Relaxed surfaces of WSMoSe3 (P-6m2)

Miller indices refer to the conventional cell with roughly a = 3.2 Å, c = 28.5 Å. A slab's termination, or an adsorbate's site, needn't be the most stable one. Unless it was free, the lattice is the bulk crystal's, which may come from another functional.

A (0001) slab (2 Mo, 2 S, 6 Se and 2 W atoms), relaxed in r2SCAN with the first 6 atoms held:
12
Lattice="3.2808 0 0 -1.6404 2.8413 0 0 0 38.3458" pbc="T T F"
Se 0 0 13.887
Mo 0 1.894 15.554
Se 0 0 17.221
Se 0 1.894 20.757
W 0 0 22.431
Se 0 1.894 24.105
S 0 1.894 7.37
W 0 0 8.898
S 0 1.894 10.425
Se 0 0 27.641
Mo 0 1.894 29.309
Se 0 0 30.976

A (1 1 -2 16) slab (20 Mo, 20 S, 60 Se and 20 W atoms), relaxed in r2SCAN:
120
Lattice="5.6825 0 0 0 37.703 0 0 0 27.814" pbc="T T F"
Se 1.864 13.137 7.088
Se 0.028 22.865 7.265
Se 0.028 3.677 7.408
S 1.808 31.979 7.724
Se 4.683 11.93 8.502
Se 2.891 21.537 8.463
Se 2.891 2.366 8.622
Mo 1.741 23.737 8.74
W 0.497 14.014 8.802
Mo 1.741 4.568 8.874
S 4.652 30.789 8.893
W 0.233 32.841 9.11
W 2.899 13.246 9.611
Se 1.871 15.772 9.576
Mo 4.649 22.878 9.606
Se 0.03 25.22 9.593
Mo 4.649 3.72 9.749
Se 0.027 6.064 9.702
Se 0.002 20.531 9.7
Se 1.898 10.887 9.779
Se 0.003 1.376 9.869
W 2.888 31.999 9.946
S 1.869 29.775 10.038
S 1.812 34.223 9.966
Mo 1.963 21.649 10.847
Se 4.732 9.644 10.943
W 5.582 12.024 10.894
Se 4.684 14.42 10.866
Se 2.847 19.279 10.881
Se 2.892 24.031 10.935
Mo 1.963 2.502 11.005
Se 2.848 0.132 11.057
Se 2.891 4.886 11.065
S 4.703 28.586 11.148
W 5.61 30.813 11.127
S 4.652 33.046 11.161
Se 1.899 13.195 11.978
Se 0.003 22.807 11.954
Se 0.002 3.671 12.101
W 2.862 10.846 12.131
Se 0.002 18.114 12.056
Mo 4.738 20.456 12.053
Mo 4.738 1.32 12.222
Se 1.887 8.515 12.155
S 1.866 27.48 12.245
W 2.832 29.682 12.248
S 1.87 31.893 12.173
Se 0.003 36.683 12.234
Mo 1.902 19.29 13.227
Se 2.847 21.638 13.217
W 5.667 9.725 13.299
Se 4.734 12.085 13.275
Se 2.845 16.937 13.252
Mo 1.902 0.16 13.402
Se 2.845 2.509 13.379
Se 4.728 7.367 13.354
S 4.708 26.342 13.364
W 5.664 28.556 13.355
S 4.706 30.767 13.356
Se 2.847 35.511 13.424
Se 0.004 15.781 14.435
Mo 4.743 18.13 14.412
Se 0.006 20.481 14.39
Se 1.893 6.205 14.539
W 2.826 8.565 14.515
Se 1.886 10.923 14.46
S 1.865 25.225 14.458
W 2.823 27.437 14.459
S 1.867 29.651 14.45
Se 0.004 1.352 14.562
Se 0.006 34.354 14.597
Mo 4.743 36.703 14.587
Mo 1.896 16.97 15.592
Se 2.844 19.309 15.58
S 4.711 24.099 15.641
W 5.673 26.31 15.566
S 4.708 28.513 15.569
W 0.021 7.444 15.683
Se 4.728 9.775 15.659
Se 2.843 14.619 15.713
Se 2.843 0.176 15.758
Se 4.74 5.095 15.836
Mo 1.897 35.537 15.761
Se 2.844 33.186 15.86
Se 0.05 13.404 16.749
S 1.811 22.947 16.653
W 2.769 25.18 16.687
S 1.862 27.407 16.666
Mo 4.804 15.788 16.809
Se 0.007 18.158 16.757
Se 1.843 3.87 16.948
W 2.74 6.266 16.92
Se 1.891 8.646 16.871
Se 0.051 31.962 16.879
Se 0.006 36.714 16.933
Mo 4.804 34.344 16.967
S 4.654 21.77 17.848
S 4.71 26.218 17.776
Se 2.844 16.914 17.945
W 0.047 23.994 17.868
Se 4.74 7.403 18.035
Se 2.868 12.226 18.112
Mo 1.808 14.57 18.065
Se 2.844 35.462 18.114
Se 4.713 2.518 18.238
W 0.058 5.044 18.203
Se 2.871 30.773 18.221
Mo 1.808 33.115 18.208
W 3.074 23.152 18.704
Mo 4.582 13.722 18.94
S 1.811 25.204 18.921
W 3.338 4.276 19.012
Mo 4.582 32.256 19.074
Se 0.049 15.924 19.192
Se 1.842 6.36 19.312
Se 0.049 34.456 19.351
S 4.65 24.014 20.09
Se 2.87 14.613 20.405
Se 2.87 33.128 20.549
Se 4.705 5.153 20.726

A (1 0 -1 10) slab (12 Mo, 12 S, 36 Se and 12 W atoms), relaxed in r2SCAN with the first 24 atoms held:
72
Lattice="3.2808 0 0 0 39.2418 0 0 0 25.4049" pbc="T T F"
Se 1.64 3.38 11.29
S 0 23.102 11.396
Mo 1.64 34.918 11.442
Se 1.64 32.397 11.541
Mo 0 15.45 11.602
S 1.64 27.267 11.648
Se 0 12.929 11.701
W 0 5.221 11.848
Se 0 7.747 11.754
W 1.64 24.841 11.848
Se 0 36.754 11.996
Se 1.64 17.286 12.156
Se 0 1.323 13.249
S 1.64 21.045 13.355
Mo 0 32.861 13.401
Se 0 30.34 13.501
Mo 1.64 13.393 13.562
S 0 25.209 13.608
Se 1.64 5.689 13.714
Se 1.64 10.871 13.661
W 1.64 3.163 13.808
W 0 22.784 13.808
Se 1.64 34.697 13.955
Se 0 15.229 14.115
Se 0 11.008 6.488
S 1.64 30.18 6.547
Se 0 1.494 7.118
Se 1.64 7.581 7.284
Se 1.64 21.254 7.258
S 0 27.005 7.469
Se 1.64 36.613 7.548
Se 0 17.142 7.708
Mo 1.64 39.043 7.729
Mo 0 19.57 7.889
W 0 9.332 8.013
W 1.64 28.676 8.036
Se 0 5.474 9.322
S 1.64 25.055 9.461
Mo 0 37.027 9.47
Mo 1.64 17.557 9.63
Se 0 34.498 9.564
Se 1.64 15.029 9.724
S 0 29.244 9.705
Se 1.64 9.923 9.811
W 1.64 7.316 9.879
W 0 26.779 9.932
Se 1.64 38.932 10.096
Se 0 19.464 10.256
Se 1.64 38.392 15.143
S 0 19.058 15.256
Mo 1.64 30.76 15.37
Mo 0 11.289 15.529
S 1.64 23.245 15.537
Se 1.64 28.159 15.451
Se 0 8.69 15.614
Se 0 3.595 15.69
W 1.64 20.86 15.749
W 0 1.061 15.779
Se 0 32.594 15.924
Se 1.64 13.124 16.084
Mo 0 28.695 17.263
Mo 1.64 9.224 17.427
W 0 18.985 17.516
S 0 21.297 17.524
W 1.64 38.309 17.518
Se 1.64 1.498 17.702
Se 1.64 30.459 17.954
Se 0 10.989 18.113
S 1.64 17.492 18.229
Se 0 36.653 18.236
Se 0 26.997 18.787
Se 1.64 7.526 18.95
